Relaxed structures: Fm-3m Al(111) on P3121 Te(10-10)

19 cells of Al(111) on 5 of Te(10-10), with [2-31] along [1-21-3]; the film is strained by +2.2% and −0.1% in the plane and −0.6% along its normal. The learned potential PET-MAD placed the film on the substrate, for up to three pairs of terminations. DFT then relaxed up to 6 Å on each side of the interface, with the rest of the substrate held and the rest of the film rigid, and the same atoms of each slab alone.

The interface (Al114Te90), relaxed in r2SCAN+rVV10:
204
Lattice="4.4666 5.9503 0 -13.3997 11.9007 0 0 0 50.4" pbc="T T F"
Te -6.184 5.838 7.639
Te -1.718 5.838 7.639
Te 2.749 5.838 7.639
Te -10.651 11.788 7.639
Te -6.184 11.788 7.639
Te 1.069 1.902 8.552
Te -7.864 7.852 8.552
Te -3.398 7.852 8.552
Te 1.069 7.852 8.552
Te -7.864 13.802 8.552
Te -1.65 3.876 9.664
Te 2.817 3.876 9.664
Te -10.583 9.827 9.664
Te -6.116 9.827 9.664
Te -1.65 9.826 9.664
Te -3.894 5.936 11.56
Te 0.573 5.936 11.56
Te -12.827 11.886 11.56
Te -8.36 11.886 11.56
Te -3.894 11.886 11.56
Te -1.185 1.983 12.573
Te -5.651 7.934 12.573
Te -1.185 7.934 12.573
Te -10.118 13.884 12.573
Te -5.651 13.884 12.573
Te -3.874 3.967 13.599
Te 0.592 3.967 13.599
Te -8.341 9.917 13.599
Te -3.874 9.917 13.599
Te -8.341 15.868 13.599
Te -6.107 5.95 15.415
Te -1.641 5.95 15.415
Te 2.826 5.95 15.415
Te -10.574 11.901 15.415
Te -6.107 11.901 15.415
Te 1.048 1.983 16.441
Te -7.885 7.934 16.441
Te -3.418 7.934 16.441
Te 1.048 7.934 16.441
Te -7.885 13.884 16.441
Te -1.641 3.967 17.467
Te 2.826 3.967 17.467
Te -10.574 9.917 17.467
Te -6.107 9.917 17.467
Te -1.641 9.917 17.467
Te -3.874 5.95 19.283
Te 0.592 5.95 19.283
Te -12.807 11.901 19.283
Te -8.341 11.901 19.283
Te -3.874 11.901 19.283
Te -1.185 1.983 20.309
Te -5.651 7.934 20.309
Te -1.185 7.934 20.309
Te -10.118 13.884 20.309
Te -5.651 13.884 20.309
Te -3.874 3.967 21.336
Te 0.592 3.967 21.336
Te -8.341 9.917 21.336
Te -3.874 9.917 21.336
Te -8.341 15.868 21.336
Te -6.107 5.95 23.152
Te -1.641 5.95 23.152
Te 2.826 5.95 23.152
Te -10.574 11.901 23.152
Te -6.107 11.901 23.152
Te 1.048 1.983 24.178
Te -7.885 7.934 24.178
Te -3.418 7.934 24.178
Te 1.048 7.934 24.178
Te -7.885 13.884 24.178
Te 2.87 4.051 25.233
Te -1.589 9.984 25.22
Te -10.556 10.028 25.3
Te -6.094 9.992 25.274
Te -1.35 4.332 25.383
Te 0.378 6.593 26.447
Te -8.533 12.046 26.849
Te -3.959 12.159 26.798
Te -3.773 6.276 26.857
Te -13.094 12.069 26.882
Te -5.21 8.165 28.293
Te -10.078 13.801 28.27
Te -5.283 14.102 28.256
Te -1.409 1.725 28.35
Te 1.223 4.318 29.238
Te -3.382 4.386 29.186
Te -2.679 10.987 29.197
Te -1.274 7.52 29.288
Te -6.938 10.801 29.275
Te -7.37 16.424 29.262
Al -4.989 8.037 31.116
Al -10.296 13.393 31.122
Al -5.42 13.721 31.116
Al 2.678 7.125 31.155
Al 0.512 2.707 31.296
Al -4.869 5.269 31.3
Al 0.194 5.715 31.302
Al -7.349 6.599 31.344
Al 0.151 8.437 31.349
Al -5.093 10.9 31.329
Al 2.925 4.327 31.361
Al -2.536 6.666 31.398
Al -7.578 9.267 31.368
Al -2.623 9.466 31.402
Al -10.059 10.592 31.403
Al -12.694 11.918 31.367
Al -7.806 12.219 31.373
Al -8.016 14.899 31.383
Al -1.948 3.934 31.459
Al 2.118 2.851 33.581
Al -0.396 4.128 33.645
Al -3.087 5.291 33.627
Al 1.89 5.67 33.564
Al -5.666 6.615 33.609
Al -0.718 6.945 33.603
Al -3.313 8.134 33.644
Al -5.878 9.403 33.581
Al -0.952 9.726 33.602
Al -8.429 10.67 33.633
Al -3.512 10.984 33.601
Al -11.041 11.931 33.599
Al -6.113 12.234 33.575
Al -6.342 15.039 33.606
Al -8.894 16.328 33.636
Al -0.243 1.305 33.651
Al -2.782 2.519 33.66
Al -8.269 7.845 33.667
Al -8.724 13.493 33.671
Al -1.188 2.618 35.9
Al -3.774 3.871 35.9
Al 1.163 4.184 35.9
Al -1.423 5.436 35.9
Al 3.514 5.75 35.9
Al -4.009 6.689 35.9
Al 0.928 7.002 35.9
Al -6.595 7.942 35.9
Al -1.658 8.255 35.9
Al -9.181 9.195 35.9
Al -4.244 9.508 35.9
Al -6.83 10.76 35.9
Al -1.893 11.074 35.9
Al -9.416 12.013 35.9
Al -4.479 12.326 35.9
Al -12.002 13.266 35.9
Al -7.065 13.579 35.9
Al -9.651 14.832 35.9
Al -7.3 16.398 35.9
Al 0.458 2.722 38.182
Al -2.128 3.975 38.182
Al 2.808 4.288 38.182
Al -4.714 5.228 38.182
Al 0.223 5.541 38.182
Al -2.363 6.794 38.182
Al 2.573 7.107 38.182
Al -4.949 8.046 38.182
Al -0.013 8.359 38.182
Al -7.535 9.299 38.182
Al -2.598 9.612 38.182
Al -10.121 10.552 38.182
Al -5.184 10.865 38.182
Al -12.707 11.804 38.182
Al -7.77 12.117 38.182
Al -2.834 12.431 38.182
Al -10.356 13.37 38.182
Al -5.42 13.683 38.182
Al -8.005 14.936 38.182
Al -0.254 1.25 40.46
Al 2.097 2.816 40.46
Al -0.489 4.069 40.46
Al -3.075 5.322 40.46
Al 1.862 5.635 40.46
Al -5.661 6.574 40.46
Al -0.724 6.887 40.46
Al -8.246 7.827 40.46
Al -3.31 8.14 40.46
Al 1.627 8.453 40.46
Al -5.896 9.393 40.46
Al -0.959 9.706 40.46
Al -8.482 10.646 40.46
Al -3.545 10.959 40.46
Al -11.067 11.898 40.46
Al -6.131 12.211 40.46
Al -8.717 13.464 40.46
Al -6.366 15.03 40.46
Al -8.952 16.283 40.46
Al -1.191 2.597 42.764
Al -3.777 3.849 42.764
Al 1.159 4.163 42.764
Al -1.426 5.415 42.764
Al 3.51 5.728 42.764
Al -4.012 6.668 42.764
Al 0.924 6.981 42.764
Al -6.598 7.921 42.764
Al -1.662 8.234 42.764
Al -9.184 9.173 42.764
Al -4.247 9.487 42.764
Al -6.833 10.739 42.764
Al -1.897 11.052 42.764
Al -9.419 11.992 42.764
Al -4.483 12.305 42.764
Al -12.005 13.245 42.764
Al -7.068 13.558 42.764
Al -9.654 14.811 42.764
Al -7.304 16.376 42.764

The strained slab of Fm-3m Al(111) alone (Al114), relaxed in r2SCAN+rVV10:
114
Lattice="4.4666 5.9503 0 -13.3997 11.9007 0 0 0 25.6" pbc="T T F"
Al 0.483 2.768 7.077
Al -2.103 4.021 7.077
Al 2.834 4.334 7.077
Al -4.689 5.273 7.077
Al 0.248 5.587 7.078
Al -7.275 6.526 7.077
Al -2.338 6.839 7.077
Al 2.599 7.152 7.077
Al -4.924 8.092 7.077
Al 0.013 8.405 7.077
Al -7.509 9.345 7.077
Al -2.573 9.658 7.077
Al -10.095 10.597 7.077
Al -5.159 10.911 7.077
Al -12.681 11.85 7.078
Al -7.745 12.163 7.077
Al -10.33 13.416 7.077
Al -5.394 13.729 7.077
Al -7.98 14.982 7.077
Al -0.238 1.293 9.369
Al -2.824 2.545 9.369
Al 2.113 2.859 9.369
Al -0.473 4.111 9.369
Al -3.059 5.364 9.369
Al 1.877 5.677 9.369
Al -5.645 6.617 9.369
Al -0.708 6.93 9.369
Al -8.231 7.869 9.369
Al -3.294 8.182 9.369
Al -5.88 9.435 9.369
Al -0.944 9.749 9.369
Al -8.466 10.688 9.369
Al -3.529 11.001 9.369
Al -11.052 11.941 9.369
Al -6.115 12.254 9.369
Al -8.701 13.507 9.369
Al -6.351 15.072 9.369
Al -8.936 16.325 9.369
Al -1.176 2.636 11.658
Al -3.762 3.889 11.658
Al 1.175 4.202 11.658
Al -1.411 5.454 11.658
Al 3.526 5.768 11.658
Al -3.997 6.707 11.658
Al 0.94 7.02 11.658
Al -6.583 7.96 11.658
Al -1.646 8.273 11.658
Al -9.169 9.212 11.658
Al -4.232 9.526 11.658
Al -11.755 10.465 11.658
Al -6.818 10.778 11.658
Al -1.881 11.091 11.658
Al -9.404 12.031 11.658
Al -4.467 12.344 11.658
Al -11.99 13.284 11.658
Al -7.053 13.597 11.658
Al -9.639 14.85 11.658
Al 0.47 2.74 13.94
Al -2.116 3.993 13.94
Al 2.82 4.306 13.94
Al -4.702 5.245 13.94
Al 0.234 5.559 13.94
Al -7.288 6.498 13.94
Al -2.351 6.811 13.94
Al 2.585 7.125 13.94
Al -4.937 8.064 13.94
Al -0.001 8.377 13.94
Al -7.523 9.317 13.94
Al -2.586 9.63 13.94
Al -10.109 10.57 13.94
Al -5.172 10.883 13.94
Al -12.695 11.822 13.94
Al -7.758 12.135 13.94
Al -10.344 13.388 13.94
Al -5.407 13.701 13.94
Al -7.993 14.954 13.94
Al -0.242 1.268 16.219
Al -2.828 2.521 16.219
Al 2.109 2.834 16.219
Al -0.477 4.087 16.219
Al -3.063 5.339 16.219
Al 1.874 5.653 16.219
Al -5.649 6.592 16.219
Al -0.712 6.905 16.219
Al -8.234 7.845 16.219
Al -3.298 8.158 16.219
Al -5.884 9.411 16.219
Al -0.947 9.724 16.219
Al -8.47 10.663 16.219
Al -3.533 10.977 16.219
Al -11.055 11.916 16.219
Al -6.119 12.229 16.219
Al -8.705 13.482 16.219
Al -6.354 15.048 16.219
Al -8.94 16.301 16.219
Al -1.179 2.615 18.523
Al -3.765 3.867 18.523
Al 1.171 4.181 18.523
Al -1.414 5.433 18.523
Al 3.522 5.746 18.523
Al -4 6.686 18.523
Al 0.936 6.999 18.523
Al -6.586 7.939 18.523
Al -1.65 8.252 18.523
Al -9.172 9.191 18.523
Al -4.236 9.505 18.523
Al -11.758 10.444 18.523
Al -6.821 10.757 18.523
Al -1.885 11.07 18.523
Al -9.407 12.01 18.523
Al -4.471 12.323 18.523
Al -11.993 13.263 18.523
Al -7.056 13.576 18.523
Al -9.642 14.828 18.523
